Relaxed crystal structures

Sc2VRu3 (P63/mmc), relaxed in r2SCAN:
{"group": "P6_3/mmc", "cell": {"a": 5.375, "c": 7.671}, "sites": [["Sc", "4f", "1/3", "2/3", 0.0612], ["V", "2a", 0, 0, 0], ["Ru", "6h", 0.83, 0.66, 0.25]]}

Sc2Tc3Rh (P63/mmc), relaxed in r2SCAN:
{"group": "P6_3/mmc", "cell": {"a": 5.06, "c": 8.976}, "sites": [["Sc", "4f", "1/3", "2/3", 0.0664], ["Rh", "2a", 0, 0, 0], ["Tc", "6h", 0.8292, 0.6584, 0.25]]}
